Relaxed structures from a DFT study of these cases:
- a full inhibitor layer of benzotriazole (bound by benzotriazole → C6H5N3*) on bare W(110)
- an inhibitor layer of benzotriazole (bound by benzotriazole → C6H5N3*) on bare W(110)

They can include metastable forms and reference structures, such as a clean host or a free molecule. Learned potentials proposed many of the starting structures, and made any amorphous part.

A slab (C12H10N6W84), relaxed in r2SCAN+rVV10 with the first 42 atoms held:
112
Lattice="12.9382 0 0 -5.9863 11.47 0 0 0 27.5" pbc="T T F"
W 3.862 0.273 6
W 11.586 0.819 6
W 6.373 1.365 6
W 1.159 1.912 6
W 8.883 2.458 6
W 3.669 3.004 6
W -1.545 3.55 6
W 6.179 4.096 6
W 0.965 4.643 6
W 8.69 5.189 6
W 3.476 5.735 6
W -1.738 6.281 6
W 5.986 6.827 6
W 0.772 7.374 6
W 8.497 7.92 6
W 3.283 8.466 6
W -1.931 9.012 6
W 5.793 9.558 6
W 0.579 10.104 6
W -4.635 10.651 6
W 3.09 11.197 6
W 0 0 8.235
W 7.724 0.546 8.235
W 2.51 1.092 8.235
W 10.235 1.639 8.235
W 5.021 2.185 8.235
W -0.193 2.731 8.235
W 7.531 3.277 8.235
W 2.317 3.823 8.235
W 10.042 4.37 8.235
W 4.828 4.916 8.235
W -0.386 5.462 8.235
W 7.338 6.008 8.235
W 2.124 6.554 8.235
W -3.09 7.101 8.235
W 4.635 7.647 8.235
W -0.579 8.193 8.235
W 7.145 8.739 8.235
W 1.931 9.285 8.235
W -3.283 9.832 8.235
W 4.441 10.378 8.235
W -0.772 10.924 8.235
W 3.851 0.282 10.484
W 11.593 0.797 10.48
W 6.344 1.387 10.463
W 1.155 1.913 10.481
W 8.895 2.449 10.475
W 3.66 3.001 10.453
W -1.54 3.534 10.494
W 6.16 4.103 10.487
W 0.966 4.643 10.463
W 8.71 5.183 10.488
W 3.472 5.751 10.494
W -1.728 6.284 10.453
W 5.975 6.836 10.475
W 0.776 7.372 10.481
W 8.526 7.899 10.463
W 3.276 8.488 10.479
W -1.92 9.004 10.484
W 5.763 9.551 10.462
W 0.576 10.111 10.457
W -4.631 10.645 10.457
W 3.12 11.205 10.462
W 7.712 0.485 12.492
W 7.157 8.801 12.492
W 0.041 0.049 12.635
W 2.541 1.112 12.613
W -0.164 2.74 12.63
W 2.349 3.823 12.632
W -0.418 5.463 12.632
W 2.095 6.545 12.63
W -0.609 8.174 12.613
W 1.89 9.236 12.635
W 7.575 3.278 12.709
W 10.081 4.444 12.658
W 4.788 4.842 12.658
W 7.294 6.008 12.709
W 10.292 1.627 12.823
W 5.085 2.164 12.775
W -3.154 7.122 12.776
W 4.577 7.658 12.822
W -3.263 9.855 12.765
W 4.441 10.377 12.806
W -0.792 10.9 12.765
N 9.379 3.039 13.965
N 5.49 6.246 13.965
N 9.607 0.308 14.416
N 5.261 8.977 14.416
C 7.582 9.941 14.496
C 1.299 10.816 14.499
C 8.18 0.498 14.631
C 6.688 8.788 14.631
C 7.541 1.793 14.709
N 8.181 3.037 14.708
N 6.689 6.249 14.707
C 7.327 7.494 14.708
H 1.784 9.842 14.762
H 7.097 10.915 14.759
C 5.27 0.749 14.942
C 6.079 1.935 14.895
C 8.79 7.352 14.895
C -3.34 8.539 14.942
C -3.922 9.865 14.869
C -0.135 10.892 14.87
H 10.139 0.394 15.282
H 4.73 8.892 15.282
H 4.3 0.831 15.418
H -2.371 8.458 15.418
H 5.78 2.789 15.494
H 9.088 6.499 15.496
H -0.535 10.122 15.521
H -3.524 10.636 15.52
